Relaxed structures from a DFT study of Pd on Al's site at the top of the slip by 1/6[11-2] on (111) in Al (Fm-3m)

They can include metastable forms and reference structures, such as a clean host or a free molecule. Learned potentials proposed many of the starting structures, and made any amorphous part.

A guest at one site (Al119Pd), relaxed in r2SCAN with the slip held:
120
Lattice="8.4746 -4.8928 0 0 9.7857 0 -0.5367 1.3211 23.1766" pbc="T T T"
Al 5.65 -1.631 1.102
Al 1.414 0.816 1.102
Al 4.236 0.816 1.101
Al 7.063 0.815 1.103
Al -0.001 3.262 1.101
Al 2.825 3.261 1.102
Al 5.651 3.262 1.101
Al 1.413 5.71 1.102
Al 4.236 5.708 1.103
Al 7.061 5.708 1.103
Al 0 8.155 1.103
Al 2.824 8.154 1.1
Al 4.236 -0.816 3.41
Al 7.063 -0.817 3.41
Al 0 1.631 3.41
Al 2.825 1.631 3.422
Al 5.651 1.632 3.413
Al 1.411 4.077 3.411
Al 4.239 4.078 3.411
Al 7.061 4.077 3.411
Al -0.001 6.524 3.407
Al 2.824 6.526 3.41
Al 5.649 6.523 3.407
Al 1.413 8.97 3.41
Al 7.062 -2.452 5.721
Al 2.825 0.002 5.739
Al 5.653 -0.001 5.718
Al 1.414 2.446 5.738
Al 4.239 2.448 5.739
Al 7.064 2.447 5.729
Al -0.003 4.896 5.723
Al 2.825 4.895 5.717
Al 5.651 4.893 5.729
Al 1.408 7.341 5.72
Al 4.238 7.335 5.723
Al -0.002 9.785 5.72
Al 5.639 -1.629 8.033
Al 1.421 0.821 8.043
Al 4.233 0.821 8.033
Al 7.042 0.829 8.047
Al -0.027 3.271 8.019
Al 2.827 3.256 8.032
Al 5.674 3.276 8.037
Al 1.409 5.697 8.032
Al 4.238 5.683 8.047
Al 2.82 8.127 8.02
Al 7.083 5.713 8.051
Al 0.014 8.171 8.052
Pd 2.853 1.647 10.182
Al 4.222 -0.817 10.305
Al 7.056 -0.82 10.342
Al 1.404 4.065 10.305
Al 2.817 6.521 10.342
Al 0.064 1.638 10.365
Al 5.594 1.632 10.363
Al 4.21 4.028 10.363
Al 7.06 4.077 10.37
Al -0.014 6.54 10.351
Al 5.657 6.503 10.352
Al 1.451 9.022 10.365
Al 3.676 0.535 12.621
Al 2.301 2.916 12.62
Al 5.106 -1.924 12.701
Al 7.937 -1.944 12.72
Al 6.526 0.513 12.716
Al 7.945 2.947 12.744
Al 0.887 5.384 12.7
Al 3.707 5.395 12.715
Al 6.526 5.407 12.743
Al 2.285 7.847 12.721
Al 0.844 0.487 12.762
Al 5.143 2.969 12.76
Al 3.701 -1.116 15.019
Al 6.523 -1.12 15.031
Al 2.293 1.324 14.998
Al 5.104 1.316 15.032
Al 7.939 1.318 15.038
Al 0.884 3.764 15.02
Al 3.693 3.762 15.032
Al 2.292 6.21 15.032
Al 5.111 6.217 15.038
Al 7.934 -3.567 15.053
Al 6.53 3.769 15.057
Al 0.877 8.654 15.053
Al 6.522 -2.754 17.349
Al 2.291 -0.306 17.344
Al 5.114 -0.311 17.347
Al 7.941 -0.313 17.341
Al 0.88 2.138 17.343
Al 3.697 2.134 17.344
Al 6.525 2.132 17.346
Al 2.288 4.584 17.347
Al 5.108 4.585 17.346
Al 0.877 7.025 17.349
Al 3.699 7.033 17.341
Al 7.939 4.584 17.357
Al 5.112 -1.942 19.658
Al 7.938 -1.941 19.656
Al 0.876 0.507 19.659
Al 3.701 0.507 19.66
Al 6.527 0.505 19.658
Al 2.289 2.952 19.66
Al 5.113 2.952 19.655
Al 7.938 2.95 19.66
Al 0.875 5.398 19.659
Al 3.701 5.4 19.658
Al 6.524 5.399 19.66
Al 2.288 7.846 19.655
Al 7.937 -3.571 21.967
Al 3.701 -1.126 21.966
Al 6.525 -1.126 21.967
Al 2.289 1.322 21.967
Al 5.114 1.322 21.966
Al 7.938 1.321 21.968
Al 0.876 3.767 21.966
Al 3.701 3.768 21.965
Al 6.526 3.767 21.967
Al 2.288 6.214 21.968
Al 5.112 6.214 21.968
Al 0.875 8.66 21.966

A guest at one site (Al119Pd), relaxed in r2SCAN with the slip held:
120
Lattice="8.4746 -4.8928 0 0 9.7857 0 -0.5367 1.3211 23.1766" pbc="T T T"
Al 5.651 -1.632 1.101
Al 1.412 0.815 1.113
Al 4.237 0.816 1.105
Al 7.062 0.815 1.098
Al -0.001 3.261 1.103
Al 2.826 3.262 1.103
Al 5.649 3.261 1.102
Al 1.412 5.71 1.101
Al 4.237 5.708 1.098
Al 7.063 5.709 1.103
Al 0.001 8.154 1.103
Al 2.823 8.154 1.103
Al 4.237 -0.816 3.409
Al 7.062 -0.814 3.411
Al 0.002 1.63 3.43
Al 2.823 1.631 3.429
Al 5.652 1.63 3.411
Al 1.412 4.077 3.409
Al 4.238 4.079 3.411
Al 7.063 4.079 3.41
Al -0.001 6.522 3.411
Al 2.826 6.522 3.411
Al 5.649 6.523 3.412
Al 1.412 8.973 3.43
Al 7.043 -2.437 5.718
Al 2.814 0.008 5.737
Al 5.634 0.007 5.728
Al 1.414 2.433 5.736
Al 4.257 2.458 5.716
Al 7.075 2.457 5.73
Al 0.001 4.875 5.727
Al 2.822 4.874 5.728
Al 5.665 4.9 5.729
Al 1.411 7.318 5.718
Al 4.223 7.348 5.728
Al 0.015 9.795 5.745
Al 5.645 -1.632 8.026
Pd 1.429 0.825 7.968
Al 4.206 0.817 8.022
Al 7.06 0.817 8.026
Al 0.014 3.23 8.022
Al 2.81 3.233 8.022
Al 5.651 3.263 8.026
Al 1.409 5.705 8.026
Al 4.237 5.705 8.026
Al 7.095 5.705 8.03
Al 0.014 8.185 8.029
Al 2.804 8.183 8.022
Al 4.251 -0.827 10.341
Al 7.074 -0.821 10.324
Al 0.018 1.62 10.305
Al 2.807 1.62 10.315
Al 5.635 1.625 10.328
Al 1.409 4.095 10.341
Al 4.226 4.067 10.328
Al 0 6.544 10.333
Al 2.827 6.538 10.325
Al 5.666 6.514 10.333
Al 1.412 8.991 10.305
Al 7.049 4.07 10.351
Al 5.116 -1.94 12.721
Al 7.94 -1.944 12.713
Al 0.872 0.503 12.693
Al 3.699 0.509 12.717
Al 6.524 0.507 12.714
Al 2.29 2.948 12.717
Al 7.936 2.949 12.73
Al 5.117 2.954 12.72
Al 0.878 5.401 12.721
Al 3.702 5.397 12.714
Al 6.522 5.398 12.73
Al 2.287 7.849 12.713
Al 7.939 -3.572 15.037
Al 3.702 -1.125 15.039
Al 6.527 -1.125 15.035
Al 2.285 1.319 15.035
Al 5.113 1.32 15.037
Al 7.938 1.318 15.04
Al 0.877 3.768 15.04
Al 3.7 3.769 15.037
Al 6.524 3.767 15.044
Al 2.29 6.215 15.035
Al 5.111 6.215 15.04
Al 0.876 8.661 15.038
Al 6.526 -2.756 17.345
Al 2.288 -0.309 17.349
Al 5.114 -0.309 17.347
Al 7.938 -0.311 17.348
Al 0.877 2.136 17.349
Al 3.7 2.136 17.344
Al 6.525 2.135 17.349
Al 2.289 4.583 17.346
Al 5.112 4.583 17.35
Al 7.938 4.583 17.349
Al 0.876 7.029 17.345
Al 3.7 7.029 17.348
Al 5.113 -1.942 19.66
Al 7.938 -1.941 19.658
Al 0.876 0.507 19.659
Al 3.702 0.507 19.658
Al 6.525 0.505 19.661
Al 2.289 2.952 19.656
Al 5.113 2.952 19.66
Al 7.937 2.952 19.659
Al 0.876 5.399 19.66
Al 3.7 5.398 19.661
Al 6.525 5.399 19.66
Al 2.288 7.845 19.659
Al 7.938 -3.572 21.968
Al 3.701 -1.125 21.968
Al 6.524 -1.125 21.968
Al 2.287 1.321 21.968
Al 5.114 1.321 21.97
Al 7.938 1.322 21.969
Al 0.876 3.766 21.969
Al 3.702 3.768 21.968
Al 6.526 3.769 21.969
Al 2.288 6.214 21.97
Al 5.113 6.214 21.969
Al 0.875 8.66 21.967

A guest at one site (Al119Pd), relaxed in r2SCAN with the slip held:
120
Lattice="8.4746 -4.8928 0 0 9.7857 0 -0.5367 1.3211 23.1766" pbc="T T T"
Al 5.649 -1.631 1.103
Al 1.412 0.818 1.123
Al 4.236 0.816 1.103
Al 7.062 0.817 1.103
Al 0.002 3.261 1.123
Al 2.822 3.261 1.125
Al 5.651 3.261 1.103
Al 1.412 5.707 1.102
Al 4.237 5.709 1.103
Al 7.063 5.71 1.102
Al -0.001 8.153 1.103
Al 2.826 8.154 1.102
Al 4.223 -0.805 3.417
Al 7.044 -0.804 3.406
Al 0.014 1.64 3.434
Al 2.81 1.64 3.435
Al 5.634 1.639 3.416
Al 1.413 4.06 3.435
Al 4.256 4.088 3.406
Al 7.077 4.088 3.418
Al 0.002 6.506 3.416
Al 2.823 6.505 3.416
Al 5.665 6.532 3.418
Al 1.413 8.948 3.406
Al 7.095 -2.446 5.718
Al 2.809 0.03 5.716
Al 5.651 0 5.716
Pd 1.409 2.443 5.702
Al 4.205 2.447 5.715
Al 7.062 2.447 5.716
Al 0.018 4.864 5.716
Al 2.809 4.864 5.715
Al 5.65 4.893 5.717
Al 1.413 7.34 5.716
Al 4.237 7.339 5.716
Al 0.016 9.815 5.717
Al 5.666 -1.64 8.015
Al 1.412 0.834 7.991
Al 4.255 0.805 8.023
Al 7.076 0.805 8.013
Al 0.016 3.252 7.991
Al 2.81 3.252 7.99
Al 5.634 3.255 8.013
Al 1.412 5.728 8.022
Al 4.224 5.698 8.013
Al 7.046 5.699 8.024
Al 0.001 8.174 8.015
Al 2.823 8.174 8.014
Al 4.235 -0.819 10.335
Al 7.064 -0.816 10.334
Al 0.004 1.633 10.314
Al 2.823 1.631 10.315
Al 5.648 1.635 10.336
Al 1.413 4.075 10.315
Al 4.234 4.075 10.338
Al 7.064 4.077 10.335
Al -0.003 6.524 10.335
Al 2.828 6.521 10.336
Al 5.65 6.525 10.336
Al 1.413 8.973 10.334
Al 5.113 -1.94 12.724
Al 7.937 -1.944 12.719
Al 0.873 0.506 12.72
Al 3.701 0.508 12.721
Al 6.526 0.506 12.721
Al 2.287 2.951 12.716
Al 5.115 2.951 12.727
Al 7.939 2.951 12.724
Al 0.878 5.397 12.721
Al 3.701 5.4 12.727
Al 6.523 5.397 12.724
Al 2.289 7.846 12.721
Al 7.937 -3.572 15.041
Al 3.7 -1.125 15.039
Al 6.526 -1.125 15.038
Al 2.288 1.323 15.04
Al 5.113 1.321 15.04
Al 7.939 1.32 15.04
Al 0.876 3.766 15.04
Al 3.699 3.767 15.039
Al 6.526 3.767 15.043
Al 2.289 6.214 15.04
Al 5.112 6.215 15.043
Al 0.876 8.661 15.038
Al 6.525 -2.756 17.35
Al 2.288 -0.31 17.348
Al 5.113 -0.311 17.35
Al 7.938 -0.31 17.347
Al 0.876 2.138 17.349
Al 3.701 2.137 17.349
Al 2.289 4.583 17.347
Al 7.937 4.583 17.349
Al 6.525 2.136 17.351
Al 5.113 4.583 17.351
Al 0.876 7.03 17.35
Al 3.7 7.029 17.351
Al 5.113 -1.941 19.662
Al 7.938 -1.941 19.662
Al 0.875 0.505 19.66
Al 3.7 0.506 19.661
Al 6.524 0.506 19.661
Al 2.287 2.952 19.661
Al 5.113 2.952 19.663
Al 7.938 2.953 19.662
Al 0.876 5.397 19.662
Al 3.702 5.399 19.661
Al 6.526 5.4 19.662
Al 2.287 7.845 19.663
Al 7.939 -3.572 21.971
Al 3.701 -1.125 21.965
Al 6.526 -1.125 21.97
Al 2.286 1.321 21.971
Al 5.114 1.321 21.969
Al 7.937 1.32 21.971
Al 0.875 3.767 21.98
Al 3.7 3.768 21.972
Al 6.526 3.768 21.965
Al 2.289 6.213 21.971
Al 5.112 6.213 21.968
Al 0.876 8.662 21.969

A guest at one site (Al119Pd), relaxed in r2SCAN with the slip held:
120
Lattice="8.4746 -4.8928 0 0 9.7857 0 -0.5367 1.3211 23.1766" pbc="T T T"
Al 5.637 -1.621 1.108
Al 1.428 0.825 1.13
Al 4.222 0.824 1.129
Al 7.047 0.822 1.108
Al 2.825 3.244 1.129
Al -0.017 3.272 1.099
Al 5.667 3.272 1.099
Al 1.414 5.692 1.108
Al 4.235 5.691 1.108
Al 7.077 5.715 1.109
Al 2.825 8.135 1.1
Al 0.013 8.164 1.11
Al 4.221 -0.787 3.405
Al 7.062 -0.815 3.405
Al 0.033 1.631 3.407
Pd 2.825 1.631 3.41
Al 5.617 1.631 3.405
Al 1.429 4.049 3.405
Al 4.221 4.049 3.405
Al 7.062 4.078 3.406
Al 0 6.524 3.405
Al 2.825 6.524 3.405
Al 5.649 6.523 3.405
Al 1.429 8.999 3.407
Al 7.078 -2.453 5.705
Al 2.825 0.017 5.686
Al 5.667 -0.011 5.715
Al 1.427 2.437 5.685
Al 4.223 2.437 5.685
Al 7.048 2.439 5.704
Al 0.013 4.882 5.704
Al 2.824 4.913 5.714
Al 5.636 4.884 5.703
Al 1.415 7.357 5.705
Al 4.235 7.357 5.705
Al -0.017 9.776 5.715
Al 5.65 -1.632 8.019
Al 1.415 0.816 7.998
Al 4.235 0.816 7.999
Al 7.062 0.815 8.018
Al 0.002 3.262 8.018
Al 2.825 3.259 7.999
Al 5.648 3.26 8.019
Al 1.411 5.71 8.019
Al 4.238 5.709 8.019
Al 7.061 5.709 8.019
Al 0 8.154 8.018
Al 2.826 8.157 8.018
Al 4.238 -0.817 10.336
Al 7.061 -0.815 10.337
Al 0.001 1.632 10.334
Al 2.825 1.631 10.328
Al 5.649 1.63 10.337
Al 1.412 4.078 10.336
Al 4.237 4.078 10.336
Al 7.064 4.078 10.337
Al -0.001 6.524 10.341
Al 2.824 6.522 10.337
Al 5.65 6.523 10.341
Al 1.413 8.97 10.335
Al 5.113 -1.94 12.723
Al 7.937 -1.941 12.722
Al 0.875 0.505 12.723
Al 3.7 0.507 12.723
Al 6.526 0.507 12.723
Al 2.289 2.95 12.724
Al 5.113 2.953 12.723
Al 7.938 2.952 12.725
Al 0.876 5.398 12.723
Al 3.702 5.398 12.723
Al 6.525 5.398 12.725
Al 2.288 7.844 12.722
Al 7.937 -3.572 15.042
Al 3.701 -1.125 15.041
Al 6.526 -1.126 15.042
Al 2.288 1.322 15.041
Al 5.114 1.322 15.041
Al 7.938 1.321 15.043
Al 0.876 3.767 15.04
Al 3.701 3.767 15.04
Al 6.526 3.767 15.044
Al 2.288 6.214 15.043
Al 5.112 6.214 15.043
Al 0.875 8.661 15.042
Al 6.526 -2.756 17.352
Al 2.288 -0.311 17.351
Al 5.113 -0.31 17.352
Al 7.937 -0.31 17.352
Al 0.876 2.136 17.352
Al 3.699 2.136 17.352
Al 6.526 2.136 17.353
Al 2.288 4.581 17.352
Al 5.115 4.584 17.352
Al 7.938 4.584 17.352
Al 0.876 7.03 17.353
Al 3.7 7.029 17.353
Al 5.113 -1.941 19.658
Al 7.939 -1.94 19.663
Al 0.877 0.505 19.664
Al 3.699 0.505 19.664
Al 6.526 0.506 19.662
Al 2.288 2.952 19.672
Al 5.112 2.953 19.665
Al 7.938 2.953 19.658
Al 0.875 5.398 19.664
Al 3.701 5.398 19.664
Al 6.525 5.398 19.661
Al 2.288 7.846 19.662
Al 7.939 -3.571 21.97
Al 3.702 -1.127 21.97
Al 6.525 -1.126 21.971
Al 2.288 1.325 21.99
Al 5.112 1.322 21.971
Al 7.938 1.322 21.971
Al 0.879 3.766 21.99
Al 3.698 3.766 21.99
Al 6.526 3.767 21.971
Al 2.288 6.212 21.97
Al 5.113 6.214 21.971
Al 0.875 8.659 21.971

A guest at one site (Al119Pd), relaxed in r2SCAN with the slip held:
120
Lattice="8.4746 -4.8928 0 0 9.7857 0 -0.5367 1.3211 23.1766" pbc="T T T"
Al 5.65 -1.631 1.099
Pd 1.413 0.815 1.104
Al 4.205 0.816 1.098
Al 7.062 0.816 1.098
Al 0.016 3.234 1.099
Al 2.809 3.234 1.098
Al 5.65 3.262 1.099
Al 1.412 5.708 1.099
Al 4.237 5.707 1.099
Al 7.094 5.708 1.099
Al 0.016 8.183 1.099
Al 2.809 8.183 1.099
Al 4.254 -0.826 3.405
Al 7.075 -0.825 3.395
Al 0.015 1.622 3.376
Al 2.81 1.622 3.376
Al 5.635 1.624 3.395
Al 1.412 4.097 3.405
Al 4.224 4.068 3.394
Al 7.045 4.067 3.405
Al 0.002 6.541 3.396
Al 2.823 6.541 3.396
Al 5.665 6.517 3.395
Al 1.413 8.988 3.377
Al 7.063 -2.447 5.71
Al 2.822 0 5.692
Al 5.65 0 5.711
Al 1.412 2.443 5.692
Al 4.236 2.445 5.711
Al 7.063 2.446 5.71
Al -0.002 4.894 5.711
Al 2.826 4.894 5.711
Al 5.649 4.894 5.71
Al 1.413 7.341 5.711
Al 4.238 7.338 5.711
Al 0.003 9.787 5.691
Al 5.649 -1.631 8.02
Al 1.412 0.815 8.01
Al 4.237 0.815 8.018
Al 7.062 0.816 8.024
Al 0.001 3.262 8.018
Al 2.824 3.263 8.018
Al 5.65 3.262 8.02
Al 1.412 5.707 8.02
Al 4.237 5.708 8.024
Al 7.063 5.708 8.017
Al 0 8.155 8.019
Al 2.825 8.155 8.018
Al 4.237 -0.816 10.336
Al 7.062 -0.816 10.337
Al 0.002 1.632 10.336
Al 2.825 1.631 10.335
Al 5.65 1.631 10.338
Al 1.413 4.078 10.337
Al 4.237 4.077 10.337
Al 7.062 4.077 10.337
Al 0 6.524 10.336
Al 2.824 6.523 10.337
Al 5.649 6.524 10.336
Al 1.413 8.972 10.336
Al 5.113 -1.941 12.726
Al 7.939 -1.942 12.724
Al 0.876 0.507 12.724
Al 3.701 0.506 12.723
Al 6.526 0.505 12.726
Al 2.289 2.952 12.723
Al 5.114 2.952 12.727
Al 7.937 2.952 12.725
Al 0.876 5.398 12.726
Al 3.7 5.399 12.726
Al 6.524 5.398 12.725
Al 2.288 7.845 12.724
Al 7.938 -3.572 15.045
Al 3.7 -1.125 15.044
Al 6.524 -1.125 15.044
Al 2.287 1.321 15.044
Al 5.114 1.321 15.046
Al 7.938 1.322 15.045
Al 0.876 3.766 15.045
Al 3.702 3.768 15.044
Al 6.526 3.768 15.045
Al 2.288 6.214 15.045
Al 5.113 6.214 15.044
Al 0.875 8.659 15.044
Al 6.526 2.137 17.349
Al 3.701 7.029 17.349
Al 6.526 -2.756 17.354
Al 2.287 -0.31 17.355
Al 5.113 -0.31 17.353
Al 7.937 -0.311 17.355
Al 0.875 2.136 17.363
Al 3.7 2.137 17.356
Al 2.289 4.582 17.354
Al 5.112 4.583 17.352
Al 7.939 4.583 17.355
Al 0.876 7.03 17.353
Al 5.113 -1.941 19.664
Al 7.941 -1.942 19.684
Al 0.876 0.51 19.684
Al 3.699 0.507 19.664
Al 6.525 0.507 19.664
Al 2.285 2.951 19.684
Al 5.114 2.952 19.664
Al 7.937 2.951 19.664
Al 0.876 5.396 19.664
Al 3.701 5.399 19.664
Al 6.527 5.4 19.663
Al 2.289 7.843 19.664
Al 7.954 -3.562 21.997
Al 3.688 -1.116 21.977
Al 6.509 -1.116 21.967
Al 2.272 1.331 21.997
Al 5.098 1.328 21.976
Al 7.94 1.304 21.976
Al 0.876 3.749 21.996
Al 3.717 3.777 21.967
Al 6.538 3.777 21.978
Al 2.286 6.197 21.976
Al 5.128 6.22 21.977
Al 0.876 8.641 21.968
